Relaxed structures: amorphous Si22Ge10Se44Te24

A learned potential made each cell by melting and quenching, and DFT then relaxed it at 0 K.

A cell of the glass, with its volume free (10 Ge, 44 Se, 22 Si and 24 Te atoms), relaxed in r2SCAN+rVV10:
100
Lattice="14.8619 0 0 0 14.8619 0 0 0 14.8619" pbc="T T T"
Si 11.535 1.9 0.288
Se 11.916 14.509 0.444
Se 10.501 5.94 0.59
Si 2.858 0.811 0.718
Se 6.266 10.78 0.658
Si 5.549 6.01 0.814
Se 0.944 14.458 1.047
Te 0.827 9.319 1.133
Si 4.145 3.458 1.239
Si 13.584 8.001 1.315
Si 9.969 3.937 1.538
Se 7.302 7.24 1.594
Se 4.224 1.503 2.449
Se 11.75 2.778 2.397
Se 11.762 8.933 2.4
Se 4.125 5.365 2.486
Se 13.664 6.032 2.481
Si 11.462 6.672 2.531
Se 3.098 11.956 2.658
Si 6.385 10.464 2.926
Se 8.349 4.275 3.046
Si 1.361 13.339 2.984
Se 14.205 12.372 3.497
Se 6.596 12.657 3.554
Se 4.747 9.027 3.731
Te 8.419 9.516 4.074
Te 10.027 5.856 4.462
Ge 3.21 10.581 4.65
Se 10.524 12.668 4.6
Te 9.067 1.24 4.692
Te 1.807 6.757 4.783
Si 8.365 11.902 4.829
Se 1.644 14.696 4.787
Se 12.847 0.82 5.054
Te 0.902 9.334 5.113
Si 14.366 13.969 5.121
Se 1.07 3.181 5.823
Te 6.619 6.218 5.887
Te 6.75 1.844 5.993
Si 9.64 14.117 6.15
Se 4.137 11.961 6.393
Ge 0.66 5.415 6.706
Se 13.181 5.648 6.728
Te 10.367 8.149 6.654
Se 7.924 12.803 6.907
Ge 7.36 4.089 7.151
Se 13.954 13.16 7.2
Si 12.778 0.268 7.27
Te 12.403 9.876 7.298
Se 3.721 8.293 7.481
Se 4.185 3.429 7.691
Si 0.85 2.211 7.889
Te 9.884 3.975 7.892
Ge 5.897 7.476 8.042
Se 10.704 14.702 8.098
Se 2.09 0.301 8.216
Ge 3.864 10.519 8.289
Te 7.562 9.396 8.552
Se 13.57 1.898 8.678
Se 1.628 5.805 8.896
Si 2.299 3.641 9.006
Si 5.906 4.085 9.042
Ge 12.607 6.317 8.987
Ge 10.038 6.567 8.992
Te 1.618 11.457 9.169
Te 13.788 8.593 9.363
Se 5.773 6.106 10.049
Te 5.601 10.4 10.22
Si 2.565 0.647 10.429
Ge 9.175 3.365 10.41
Te 6.803 2.372 10.662
Te 13.893 4.828 10.74
Se 4.482 14.298 10.683
Se 2.674 2.86 11.102
Te 10.618 10.57 11.13
Se 10.819 1.832 11.156
Te 11.158 13.262 11.488
Ge 1.653 10.596 11.576
Te 9.807 5.414 11.925
Ge 11.906 3.793 12.018
Te 1.616 8.037 11.951
Se 1.272 14.499 12.057
Te 7.29 12.643 12.268
Se 14.43 11.085 12.616
Si 3.331 13.634 12.564
Se 8.004 8.706 13.009
Si 8.931 10.808 12.971
Se 3.418 11.398 12.98
Si 14.855 9.057 13.607
Se 13.105 3.038 13.921
Se 13.046 7.728 13.939
Si 10.38 13.5 13.918
Se 4.719 7.472 14.126
Te 8.104 14.566 14.06
Se 4.428 14.535 14.367
Se 9.402 2.567 14.651
Te 2.055 3.05 14.777
Se 5.973 3.944 14.778
Si 6.564 8.651 14.803
Se 10.124 11.413 14.842

A cell of the glass, with its volume free (10 Ge, 44 Se, 22 Si and 24 Te atoms), relaxed in r2SCAN+rVV10:
100
Lattice="14.7316 0 0 0 14.7316 0 0 0 14.7316" pbc="T T T"
Te 1.37 6.785 0.05
Si 4.472 14.235 0.36
Te 10.943 5.417 0.604
Se 2.548 13.021 0.628
Si 5.087 5.918 0.651
Ge 8.542 3.98 0.763
Si 2.926 8.387 1.129
Se 9.247 9.707 1.079
Si 11.507 9.862 1.262
Te 8.244 13.579 1.334
Si 3.547 11.15 1.386
Te 12.972 3.082 1.668
Te 5.598 3.67 1.657
Se 12.357 11.964 1.68
Te 2.815 3.421 2.151
Se 4.445 7.206 2.396
Se 1.897 9.928 2.43
Se 4.892 0.29 2.469
Te 9.862 2.399 2.654
Se 5.265 11.245 2.912
Si 6.316 13.288 2.9
Te 14.038 0.75 2.978
Se 12.236 8.491 2.951
Ge 10.576 4.952 3.153
Te 8.848 10.453 3.483
Te 8.494 6.392 3.73
Se 10.303 13.844 4.066
Ge 10.177 8.384 4.229
Se 7.853 2.098 4.309
Se 1.492 6.375 4.405
Si 2.66 4.425 4.468
Se 2.314 12.704 4.643
Si 12.411 14.59 4.655
Te 12.439 5.067 4.85
Se 13.307 12.472 4.913
Se 6.961 13.249 5.102
Si 8.6 0.131 5.214
Se 4.673 4.505 5.574
Se 4.654 0.978 5.908
Se 1.466 3.08 5.879
Si 0.517 12.805 6.028
Te 3.204 8.979 6.115
Ge 10.208 5.786 6.45
Se 10.678 8.263 6.502
Ge 3.109 14.003 6.483
Si 1.646 7.073 6.608
Se 12.342 0.918 6.668
Si 3.579 2.814 6.703
Se 0.912 0.059 7.075
Te 11.005 11.768 7.323
Se 8.758 0.344 7.489
Se 14.232 7.186 7.454
Se 0.326 11.141 7.596
Si 10.883 14.271 7.83
Si 2.517 10.551 7.928
Se 7.327 10.168 8.117
Te 4.29 12.343 8.07
Te 7.301 6.004 8.206
Se 2.569 5.943 8.412
Se 11.201 5.189 8.81
Si 0.356 5.769 9.046
Si 9.306 10.939 9.009
Te 3.882 3.044 9.222
Se 14.502 3.554 9.204
Ge 7.817 8.243 9.417
Si 9.148 4.945 9.55
Te 5.348 0.797 9.818
Se 11.515 0.187 9.939
Se 8.575 2.78 10.021
Te 10.232 8.854 10.127
Te 2.371 9.369 10.136
Te 1.302 13.818 10.464
Se 8.743 12.485 10.583
Se 12.562 11.485 10.749
Se 14.469 6.429 11.145
Si 10.888 13.079 11.151
Se 6.293 8.347 11.298
Si 14.064 4.167 11.38
Ge 2.044 11.571 11.475
Ge 3.613 14.49 11.484
Se 9.14 5.761 11.875
Si 8.025 3.63 12.045
Se 5.882 4.476 12.047
Se 4.322 12.246 11.976
Se 12.055 3.334 12.113
Si 6.915 6.486 12.391
Si 13.249 10.976 12.886
Se 0.701 3.367 13.02
Se 0.733 10.605 13.255
Se 10.542 13.696 13.311
Te 3.767 1.372 13.579
Se 8.736 2.293 13.659
Se 3.499 5.85 13.685
Te 12.326 8.833 13.832
Te 14.373 14.642 13.773
Ge 13.42 2.328 13.865
Te 6.385 12.833 14.136
Ge 12.574 12.834 14.212
Se 4.12 9.703 14.419
Se 7.032 6.955 14.608

A cell of the glass, with its volume free (10 Ge, 44 Se, 22 Si and 24 Te atoms), relaxed in r2SCAN+rVV10:
100
Lattice="14.805 0 0 0 14.805 0 0 0 14.805" pbc="T T T"
Te 14.422 3.538 0.057
Se 9.839 13.407 0.155
Si 11.521 0.164 0.315
Si 8.794 2.378 0.507
Si 12.193 7.049 0.723
Te 14.512 8.047 0.842
Te 3.013 0.801 0.899
Se 5.71 7.664 0.909
Si 10.728 8.881 0.917
Ge 5.155 2.197 1.186
Se 8.197 4.48 1.188
Se 7.444 11.168 1.178
Te 13.789 14.342 1.222
Te 7.204 0.601 1.314
Se 10.817 2.002 1.462
Se 11.795 10.718 1.73
Si 7.209 9.068 1.966
Te 2.816 5.766 2.161
Se 9.151 7.889 2.24
Si 13.835 4.527 2.314
Se 11.777 5.541 2.461
Ge 0.385 6.429 2.768
Si 6.943 11.607 3.419
Se 5.15 13.002 3.364
Te 5.364 2.701 3.717
Si 13.59 13.91 3.696
Te 14.657 2.862 4.04
Se 6.353 9.443 4.04
Se 13.625 11.669 4.176
Ge 3.896 4.763 4.286
Se 11.68 0.138 4.49
Te 8.859 3.732 4.562
Se 2.372 11.05 4.617
Te 12.071 7.904 4.654
Te 8.929 12.451 4.66
Se 0.775 14.474 4.669
Te 14.795 7.476 5.119
Se 5.57 6.211 5.245
Si 4.101 12.378 5.31
Si 12.638 1.986 5.436
Si 0.622 12.295 5.44
Te 11.348 4.147 5.597
Te 7.651 14.552 5.987
Se 2.549 4.492 6.237
Se 11.689 9.855 6.362
Se 3.572 14.272 6.479
Ge 9.662 1.345 6.883
Te 8.452 7.232 6.86
Se 5.407 11.318 6.876
Te 7.626 3.162 6.997
Ge 4.182 6 7.127
Se 13.629 1.503 7.458
Se 3.159 8.158 7.451
Se 11.332 13.231 7.527
Se 0.183 12.143 7.631
Ge 14.013 9.853 7.722
Ge 10.185 8.761 8.011
Si 4.705 13.12 8.104
Se 0.1 6.229 8.619
Si 12.069 0.283 8.691
Te 9.412 5.337 8.664
Se 8.959 10.693 8.679
Si 1.934 7.461 9.217
Se 6.366 14.266 9.199
Te 5.498 5.287 9.271
Si 10.8 11.893 9.325
Se 10.284 1.446 9.391
Se 11.009 7.359 9.668
Se 3.282 12.704 9.842
Te 12.647 10.318 10.008
Te 5.456 9.43 10.177
Se 13.546 14.31 10.299
Se 1.292 9.311 10.397
Ge 3.329 5.913 10.512
Si 0.107 5.234 10.682
Se 2.01 3.993 10.919
Si 4.813 14.089 10.867
Se 13.16 3.867 11.166
Se 9.988 13.003 11.17
Se 3.721 1.199 11.499
Ge 3.311 9.487 11.648
Si 12.017 13.772 11.902
Se 14.77 6.771 12.353
Se 7.521 6.076 12.541
Te 6.785 9.848 12.51
Te 3.609 7.082 12.925
Se 5.605 13.416 12.916
Se 11.931 0.95 13.028
Se 8.564 2.634 13.033
Si 13.413 5.077 13.122
Te 1.576 12.925 13.14
Se 12.948 12.097 13.194
Ge 3.585 14.598 13.413
Si 6.111 7.619 13.453
Se 11.417 6.01 13.627
Se 10.11 9.717 13.669
Si 7.25 4.28 13.927
Te 2.913 10.726 13.913
Se 5.03 3.811 14.201
Si 11.161 11.579 14.527

A cell of the glass, with its volume free (10 Ge, 44 Se, 22 Si and 24 Te atoms), relaxed in r2SCAN+rVV10:
100
Lattice="15.0108 0 0 0 15.0108 0 0 0 15.0108" pbc="T T T"
Se 12.979 3.58 0.093
Se 6.265 13.674 0.22
Si 14.258 7.211 0.431
Si 2.831 14.908 0.491
Te 4.232 1.968 0.763
Se 9.629 4.396 1.032
Se 0.005 9.307 0.965
Se 12.156 7.164 1.323
Se 8.229 7.956 1.325
Se 0.905 5.928 1.355
Si 11.782 4.922 1.499
Si 0.371 0.512 1.696
Si 13.564 2.691 2.136
Se 13.173 0.41 2.234
Se 6.361 4.713 2.196
Si 8.295 5.836 2.219
Se 0.819 2.657 2.356
Si 1.233 7.945 2.366
Se 2.055 14.244 2.573
Te 8.367 1.168 2.717
Se 3.376 8.589 2.656
Se 12.444 4.076 3.542
Te 2.436 10.83 3.467
Si 8.394 8.45 3.55
Se 6.816 12.812 3.769
Ge 7.231 3.264 4.095
Se 9.706 10.233 4.116
Te 4.937 1.847 4.305
Se 9.103 6.399 4.306
Se 0.293 7.747 4.433
Se 6.393 9.177 4.407
Se 13.649 11.146 4.358
Si 8.145 14.538 4.558
Si 0.519 9.961 4.926
Si 7.685 11.009 4.866
Se 10.158 13.66 5.288
Te 1.829 4.153 5.384
Te 13.448 1.684 6.163
Ge 4.272 3.415 6.199
Te 5.527 5.677 6.152
Te 2.454 14.779 6.174
Te 12.25 7.537 6.391
Se 7.407 0.357 6.602
Ge 0.938 1.869 6.576
Se 3.484 8.986 6.744
Si 13.414 11.143 6.651
Se 13.194 13.361 7.069
Se 0.454 10.26 7.197
Ge 7.284 11.307 7.249
Si 9.254 14.235 7.311
Se 10.901 4.018 7.403
Se 5.053 12.233 7.396
Te 1.244 5.629 7.637
Ge 3.639 6.761 7.586
Te 11.468 9.895 7.606
Ge 13.32 3.802 7.755
Si 11.125 6.136 8.143
Si 4.641 10.186 8.303
Se 9.134 7.2 8.403
Se 6.75 9.342 8.519
Se 10.533 0.482 8.726
Te 4.247 2.691 8.69
Se 8.794 12.464 8.668
Te 1.489 14.328 8.733
Ge 1.788 1.927 8.908
Ge 12.157 13.802 9.178
Se 7.225 4.614 9.892
Se 4.354 6.796 9.863
Se 0.7 8.082 10.136
Te 12.492 6.275 10.243
Se 3.6 10.499 10.319
Te 13.198 2.76 10.452
Si 8.524 6.429 10.465
Si 2.931 8.339 10.714
Te 14.425 11.537 10.787
Ge 11.836 11.969 10.863
Te 13.782 14.987 10.879
Te 0.863 3.201 11.002
Se 10.42 10.089 11.284
Te 7.192 8.141 11.789
Si 6.555 4.148 12.019
Te 10.38 5.723 12.042
Se 7.268 12.057 11.989
Te 4.036 14.699 12.016
Se 4.291 3.826 12.221
Si 0.562 8.298 12.409
Se 10.927 13.342 12.587
Si 9.418 11.63 12.671
Te 7.52 2.059 13.012
Se 2.752 7.892 12.964
Se 14.906 10.452 13.034
Se 14.111 6.741 13.21
Ge 4.948 1.779 13.287
Te 7.361 6.012 13.549
Te 3.384 11.155 14.099
Si 6.958 11.723 14.231
Si 4.214 13.523 14.254
Se 0.789 0.197 14.48
Se 5.576 10.034 14.862
Se 9.062 11.157 14.888

A cell of the glass, with its volume free (10 Ge, 44 Se, 22 Si and 24 Te atoms), relaxed in r2SCAN+rVV10:
100
Lattice="14.7745 0 0 0 14.7745 0 0 0 14.7745" pbc="T T T"
Te 8.369 0.991 0.102
Se 2.663 11.642 0.345
Se 12.621 11.166 0.472
Si 4.074 13.411 0.543
Si 9.345 3.221 0.737
Ge 1.865 4.941 0.694
Te 12.917 0.251 0.814
Se 7.553 4.705 0.837
Te 11.034 6.99 0.932
Si 7.449 11.535 0.927
Te 2.539 7.377 0.985
Se 14.273 4.795 1.13
Ge 0.728 0.674 1.894
Se 2.931 3.156 1.91
Se 8.961 12.757 2.2
Te 0.142 8.546 2.429
Se 10.585 3.014 2.632
Te 10.527 9.022 2.683
Te 6.738 9.753 2.698
Se 4.147 14.296 2.651
Ge 10.755 5.376 2.965
Si 14.495 6.108 2.991
Ge 6.987 4.427 3.111
Se 0.589 13.026 3.052
Se 4.996 5.681 3.526
Si 1.827 3.356 3.897
Se 3.186 10.693 3.855
Si 2.703 12.952 3.858
Se 0.054 1.963 3.973
Si 8.068 11.651 3.96
Te 7.016 2.052 4.164
Te 12.763 9.536 4.208
Te 11.985 12.59 4.275
Se 1.407 5.544 4.422
Te 8.626 6.201 4.431
Si 5.307 10.852 4.558
Te 12.624 5.819 4.657
Te 11.08 0.475 4.927
Se 6.344 12.835 4.883
Ge 14.254 13.388 5.367
Se 3.241 2.888 5.645
Si 4.739 4.649 5.556
Se 9.416 10.844 5.566
Se 2.966 13.756 5.982
Se 0.218 11.044 6.065
Si 6.638 3.492 6.213
Se 5.793 9.417 6.26
Te 8.876 4.609 6.683
Si 7.741 10.348 7.079
Te 12.967 3.53 7.21
Se 4.561 6.223 7.207
Si 1.78 12.136 7.185
Si 11.052 0.351 7.414
Se 9.03 1.282 8.039
Se 0.883 6.916 7.969
Se 11.189 12.917 8.115
Se 5.825 2.709 8.207
Te 8.749 8.402 8.276
Se 3.14 10.716 8.4
Se 7.253 12.174 8.368
Se 12.822 1.319 8.546
Se 11.914 5.484 8.526
Si 4.832 4.711 8.932
Se 0.831 13.37 8.887
Ge 13.722 6.875 9.346
Si 9.275 12.75 9.353
Te 12.648 9.288 9.459
Se 2.755 4.114 9.687
Si 1.834 6.241 9.937
Si 2.288 12.053 10.008
Si 8.943 0.191 10.055
Si 8.515 9.492 10.51
Se 6.167 5.542 10.569
Se 3.297 7.782 10.678
Se 9.862 11.279 10.983
Se 3.99 13.182 11.021
Se 7.007 0.662 11.184
Se 1.299 1.014 11.198
Se 6.415 9.951 11.249
Se 14.756 5.997 11.301
Se 10.516 0.923 11.542
Ge 13.583 10.476 11.582
Te 12.832 12.968 11.661
Se 1.361 10.779 11.77
Se 9.216 7.898 11.995
Te 8.623 4.261 12.149
Ge 4.363 6.178 12.246
Si 2.548 14.32 12.388
Si 8.576 1.73 12.47
Si 7.401 8.908 13.035
Te 2.323 4.138 13.06
Te 0.223 2.134 13.231
Ge 1.232 12.612 13.47
Te 10.924 4.043 13.733
Te 13.684 9.254 13.954
Se 3.716 0.53 14.069
Te 5.663 7.656 14.225
Ge 13.635 13.016 14.155
Se 8.76 10.274 14.371
Se 6.089 12.735 14.375

A cell of the glass, with its volume free (10 Ge, 44 Se, 22 Si and 24 Te atoms), relaxed in r2SCAN+rVV10:
100
Lattice="14.5912 0 0 0 14.5912 0 0 0 14.5912" pbc="T T T"
Se 12.729 4.155 0.062
Se 4.955 8.751 0.078
Te 12.468 8.531 0.395
Se 4.701 3.21 0.535
Si 5.199 0.963 0.627
Si 6.94 9.733 0.598
Se 6.819 12.04 0.664
Te 9.993 12.519 0.888
Se 3.562 14.038 1.113
Si 0.106 7.86 1.396
Te 0.888 2.376 1.648
Te 12.651 12.919 1.707
Se 10.217 1.944 1.98
Se 7.849 4.959 2.116
Se 6.844 0.937 2.221
Ge 12.966 10.261 2.234
Ge 6.239 3.215 2.346
Se 0.71 9.785 2.512
Si 2.093 0.467 2.579
Se 7.588 9.139 2.707
Se 4.063 10.666 2.908
Te 4.433 6.776 2.973
Si 9.606 3.873 3.063
Te 0.223 6.002 3.061
Se 0.895 13.131 3.134
Se 11.305 5.387 3.299
Si 5.467 9.02 3.616
Te 9.19 12.914 3.569
Te 11.45 9.507 4.171
Ge 11.652 13.259 4.224
Se 5.338 3.177 4.523
Ge 1.84 7.623 4.459
Se 13.216 2.446 4.596
Se 2.699 0.982 4.758
Se 5.787 13.135 4.826
Si 11.596 3.988 5.115
Si 4.442 11.329 5.085
Se 9.449 3.136 5.229
Ge 4.918 5.427 5.175
Si 1.437 13.744 5.261
Ge 12.417 0.526 5.719
Te 12.72 11.42 5.697
Te 2.342 5.302 5.943
Se 5.522 9.437 5.871
Te 14.201 8.369 6.222
Te 9.384 7.632 6.306
Te 2.377 11.734 6.445
Se 8.837 12.462 6.821
Se 14.347 14.109 6.793
Te 6.972 6.16 6.863
Si 6.702 13.362 6.928
Se 12.532 4.803 7.005
Ge 11.836 7.094 7.056
Se 6.864 1.022 7.199
Te 11.103 1.085 7.91
Se 3.755 3.085 8.005
Ge 2.478 6.457 8.292
Te 1.383 8.788 8.287
Si 9.984 13.481 8.586
Te 5.748 12.122 8.844
Ge 5.276 1.465 8.929
Te 5.106 6.782 9.044
Se 11.972 7.967 9.277
Se 11.333 11.849 9.269
Te 3.743 14.018 9.499
Se 1.037 5.122 9.597
Se 9.795 4.853 9.683
Si 2.496 3.385 9.9
Te 7.048 3.001 10.12
Se 8.382 8.422 10.101
Se 0.394 12.051 10.135
Te 1.19 1.344 10.309
Si 10.216 6.999 10.352
Se 8.799 14.335 10.378
Ge 12.837 13.338 10.694
Si 5.605 4.906 10.842
Se 12.759 3.36 11.054
Se 3.308 8.316 11.447
Si 10.812 4.423 11.71
Se 14.319 8.617 11.654
Te 8.817 12.094 11.728
Se 3.711 4.055 11.769
Si 7.167 8.124 12.028
Si 14.452 10.916 11.994
Se 4.809 11.518 12.131
Si 5.121 9.285 12.433
Se 10.955 6.593 12.47
Se 6.776 5.913 12.569
Se 12.541 11.81 12.737
Te 6.16 0.455 12.933
Si 1.565 8.771 12.936
Si 6.667 12.577 13.007
Si 13.43 2.565 13.118
Se 9.381 3.294 13.111
Te 1.229 1.814 13.346
Se 12.064 0.807 13.708
Se 8.528 9.085 13.658
Se 1.494 10.905 13.65
Se 1.688 7.116 14.495
Si 11.009 2.628 14.57
